Relaxed structures: P-3m1 Sm2O2S(01-11) on Cmc21 Bi2SiO5(100)

3 cells of Sm2O2S(01-11) on 3 of Bi2SiO5(100), with [1-213] along [01-1]; the film is strained by +2.7% and −3.4% in the plane and +0.3% along its normal. The learned potential PET-MAD placed the film on the substrate, for up to three pairs of terminations. DFT then relaxed up to 6 Å on each side of the interface, with the rest of the substrate held and the rest of the film rigid, and the same atoms of each slab alone.

The interface (36 Bi, 126 O, 18 S, 18 Si and 36 Sm atoms), relaxed in r2SCAN+rVV10:
234
Lattice="5.3101 5.467 0 -10.6202 5.467 0 0 0 53.76" pbc="T T F"
O -0.978 0.545 7.044
O -8.944 4.925 7.044
O -3.634 4.925 7.044
O 1.676 4.925 7.044
O -6.288 6.012 7.044
O -0.978 6.012 7.044
Bi -5.391 4.471 8.031
Bi -0.081 4.471 8.031
Bi -8.044 6.464 8.032
Bi -2.734 6.464 8.032
Bi 2.576 6.464 8.032
Bi -5.391 9.938 8.031
O 0.497 0.622 9.468
O -7.466 4.851 9.471
O -2.156 4.851 9.471
O 3.154 4.852 9.471
O -4.813 6.089 9.468
O 0.497 6.089 9.468
O -1.17 2.574 10.374
O -3.826 2.9 10.374
O 1.484 2.9 10.374
O -6.48 8.041 10.374
O -1.17 8.041 10.374
O -3.826 8.367 10.374
Si 0.269 1.761 10.586
Si -2.386 3.71 10.586
Si 2.924 3.71 10.586
Si -5.041 7.228 10.586
Si 0.269 7.228 10.586
Si -2.386 9.177 10.586
O 0.339 1.185 12.092
O -7.626 4.289 12.09
O -2.316 4.289 12.09
O 2.995 4.289 12.09
O -4.971 6.652 12.092
O 0.339 6.652 12.092
Bi -5.289 4.256 13.105
Bi 0.021 4.256 13.105
Bi -7.944 6.678 13.105
Bi -2.634 6.678 13.105
Bi 2.676 6.678 13.105
Bi -5.289 9.723 13.105
O -3.86 2.681 14.4
O 1.451 2.681 14.4
O -1.204 2.786 14.4
O -9.17 5.415 14.388
O -3.86 5.415 14.388
O 1.451 5.415 14.388
O -6.515 5.519 14.388
O -1.204 5.519 14.388
O 4.106 5.519 14.388
O -3.86 8.148 14.4
O -6.515 8.253 14.4
O -1.204 8.253 14.4
Bi 0.021 1.523 15.682
Bi -2.634 3.944 15.682
Bi 2.676 3.944 15.682
Bi -5.289 6.99 15.682
Bi 0.021 6.99 15.682
Bi -2.634 9.411 15.682
O -2.263 1.783 16.788
O -4.918 3.684 16.788
O 0.392 3.684 16.788
O -7.573 7.25 16.788
O -2.263 7.25 16.788
O -4.918 9.151 16.788
Si -5.027 4.488 18.177
Si 0.284 4.488 18.177
O -6.443 5.337 18.177
O -1.133 5.337 18.177
O 4.177 5.337 18.177
O -9.098 5.597 18.177
O -3.788 5.597 18.177
O 1.522 5.597 18.177
Si -7.682 6.446 18.177
Si -2.372 6.446 18.177
Si 2.939 6.446 18.177
Si -5.027 9.955 18.177
O -2.263 1.783 19.567
O -4.918 3.684 19.567
O 0.392 3.684 19.567
O -7.573 7.25 19.567
O -2.263 7.25 19.567
O -4.918 9.151 19.567
Bi 0.021 1.523 20.672
Bi -2.634 3.944 20.672
Bi 2.676 3.944 20.672
Bi -5.289 6.99 20.672
Bi 0.021 6.99 20.672
Bi -2.634 9.411 20.672
O -3.86 2.681 21.955
O 1.451 2.681 21.955
O -1.204 2.786 21.955
O -9.17 5.415 21.967
O -3.86 5.415 21.967
O 1.451 5.415 21.967
O -6.515 5.519 21.967
O -1.204 5.519 21.967
O 4.106 5.519 21.967
O -3.86 8.148 21.955
O -6.515 8.253 21.955
O -1.204 8.253 21.955
Bi -5.289 4.256 23.25
Bi 0.021 4.256 23.25
Bi -7.944 6.678 23.25
Bi -2.634 6.678 23.25
Bi 2.676 6.678 23.25
Bi -5.289 9.723 23.25
O 2.964 4.459 24.193
O 0.19 6.46 24.207
O 0.476 1.119 24.349
O -2.373 4.309 24.325
O -5.003 6.557 24.321
O -7.569 4.432 24.434
Si -2.445 3.527 25.726
Si 2.944 3.901 25.706
Si 0.193 7.04 25.703
Si 0.388 1.856 25.778
O -3.774 2.549 25.797
Si -5.106 7.287 25.759
O -6.444 8.273 25.814
Si -2.374 9.104 25.825
O -1.106 2.554 25.888
O 1.519 3.081 25.913
O -1.136 7.993 25.93
O -3.786 8.273 25.89
O 3.245 5.074 26.782
O 0.322 5.965 26.892
O -5.231 6.342 27.049
O 0.718 0.93 27.054
O -2.456 4.417 27.055
O -7.57 4.464 27.22
Bi 2.229 6.444 28.212
Bi -7.377 6.516 28.339
Bi -0.231 4.064 28.43
Bi -5.337 10.443 28.473
Bi -3.591 5.428 28.603
Bi -1.07 8.636 28.83
O 1.782 4.572 29.051
O -1.378 5.671 29.182
O -1.136 1.085 29.295
O -4.246 3.406 29.26
O -6.189 5.186 29.516
O -8.92 5.567 29.481
O -7.162 7.439 30.55
O -0.175 3.604 30.629
O -3.576 5.604 30.969
Sm 2.12 3.689 31.293
S -2.071 8.274 31.351
Sm -1.341 5.444 31.48
S 1.398 6.463 31.539
Sm -5.022 7.262 31.47
Sm -1.072 1.792 31.629
Sm -8.147 5.571 31.626
S -5.653 9.987 31.555
Sm -4.546 3.75 31.748
O 1.162 1.868 32.381
O -2.327 3.624 32.477
O -5.976 5.521 32.505
O 2.402 4.06 33.63
O -4.654 7.688 33.669
O -1.123 5.91 33.752
Sm 1.133 5.854 34.39
Sm -2.431 7.674 34.423
Sm -5.984 9.5 34.382
S -1.375 1.311 34.538
S -8.482 4.958 34.526
S -4.926 3.16 34.55
Sm 1.424 2.262 34.668
Sm -2.097 4.071 34.733
Sm -5.669 5.903 34.745
O 0.148 4.045 35.432
O -3.414 5.881 35.448
O -6.958 7.705 35.428
O 1.357 6.255 36.682
O -2.183 8.077 36.682
O -5.723 9.899 36.682
Sm 3.569 6.245 37.412
Sm 0.029 8.067 37.412
Sm -3.511 9.889 37.412
S 1.113 1.7 37.563
S -2.427 3.522 37.563
S -5.967 5.344 37.563
Sm 0.434 4.444 37.713
Sm -3.106 6.266 37.713
Sm -6.646 8.088 37.713
O 2.644 4.432 38.445
O -0.896 6.254 38.445
O -4.436 8.076 38.445
O -1.472 1.159 39.703
O -5.012 2.981 39.703
O -8.552 4.803 39.703
Sm 0.74 1.149 40.434
Sm -2.8 2.971 40.434
Sm -6.34 4.793 40.434
S 0.055 3.893 40.584
S -3.485 5.715 40.584
S -7.025 7.537 40.584
Sm 2.916 4.814 40.734
Sm -0.624 6.637 40.734
Sm -4.164 8.459 40.734
O 1.585 6.625 41.466
O -1.955 8.447 41.466
O -5.495 10.27 41.466
O 1.022 1.523 42.639
O -2.518 3.345 42.639
O -6.058 5.168 42.639
Sm -0.299 3.281 43.289
Sm -3.839 5.103 43.289
Sm -7.379 6.926 43.289
S 2.537 4.245 43.444
S -1.003 6.067 43.444
S -4.543 7.889 43.444
Sm 1.839 7.022 43.674
Sm -1.702 8.844 43.674
Sm -5.242 10.666 43.674
O -1.248 1.503 44.326
O -4.788 3.326 44.326
O -8.328 5.148 44.326
O -0.006 3.736 45.428
O -3.546 5.559 45.428
O -7.087 7.381 45.428
Sm 2.192 3.654 46.095
Sm -1.349 5.477 46.095
Sm -4.889 7.299 46.095
Sm -0.938 1.985 46.485
Sm -4.478 3.807 46.485
Sm -8.018 5.63 46.485
S 1.454 6.385 46.505
S -2.086 8.207 46.505
S -5.626 10.03 46.505
O 1.276 1.908 47.016
O -2.264 3.731 47.016
O -5.804 5.553 47.016

The strained slab of P-3m1 Sm2O2S(01-11) alone (36 O, 18 S and 36 Sm atoms), relaxed in r2SCAN+rVV10:
90
Lattice="5.3101 5.467 0 -10.6202 5.467 0 0 0 30.24" pbc="T T F"
O -0.179 3.535 6.87
O -3.719 5.357 6.87
O -7.259 7.18 6.87
Sm 2.061 3.503 7.445
Sm -1.479 5.325 7.445
S 1.402 6.354 7.446
Sm -5.019 7.147 7.445
S -2.138 8.177 7.446
S -5.678 9.999 7.446
Sm -1.123 1.788 7.861
Sm -4.663 3.611 7.861
Sm -8.203 5.433 7.861
O 1.098 1.739 8.579
O -2.442 3.561 8.579
O -5.982 5.384 8.579
O 2.372 3.98 9.69
O -1.168 5.802 9.69
O -4.708 7.625 9.69
Sm 1.072 5.776 10.401
Sm -2.468 7.598 10.401
Sm -6.008 9.421 10.401
S -1.429 1.244 10.627
S -4.969 3.066 10.627
S -8.509 4.889 10.627
Sm 1.393 2.193 10.792
Sm -2.147 4.016 10.792
Sm -5.687 5.838 10.792
O 0.098 3.991 11.478
O -3.442 5.813 11.478
O -6.982 7.636 11.478
O 1.313 6.178 12.728
O -2.227 8 12.728
O -5.767 9.822 12.728
Sm 3.525 6.167 13.459
Sm -0.015 7.99 13.459
Sm -3.555 9.812 13.459
S 1.069 1.623 13.61
S -2.471 3.445 13.61
S -6.011 5.267 13.61
Sm 0.39 4.366 13.759
Sm -3.15 6.189 13.759
Sm -6.69 8.011 13.759
O 2.6 4.355 14.491
O -0.94 6.177 14.491
O -4.48 7.999 14.491
O -1.516 1.081 15.749
O -5.056 2.904 15.749
O -8.596 4.726 15.749
Sm 0.696 1.071 16.48
Sm -2.844 2.894 16.48
Sm -6.384 4.716 16.48
S 0.011 3.816 16.631
S -3.529 5.638 16.631
S -7.069 7.46 16.631
Sm 2.872 4.737 16.78
Sm -0.668 6.56 16.78
Sm -4.208 8.382 16.78
O 1.541 6.548 17.512
O -1.999 8.37 17.512
O -5.539 10.192 17.512
O 0.978 1.446 18.686
O -2.562 3.268 18.686
O -6.102 5.09 18.686
Sm -0.343 3.204 19.335
Sm -3.883 5.026 19.335
Sm -7.423 6.848 19.335
S 2.494 4.168 19.49
S -1.047 5.99 19.49
S -4.587 7.812 19.49
Sm 1.795 6.944 19.72
Sm -1.746 8.767 19.72
Sm -5.286 10.589 19.72
O -1.292 1.426 20.373
O -4.832 3.248 20.373
O -8.372 5.071 20.373
O -0.05 3.659 21.474
O -3.59 5.481 21.474
O -7.131 7.304 21.474
Sm 2.148 3.577 22.141
Sm -1.393 5.399 22.141
Sm -4.933 7.222 22.141
Sm -0.982 1.908 22.531
Sm -4.522 3.73 22.531
Sm -8.062 5.552 22.531
S 1.41 6.308 22.552
S -2.13 8.13 22.552
S -5.67 9.952 22.552
O 1.232 1.831 23.062
O -2.308 3.653 23.062
O -5.848 5.476 23.062
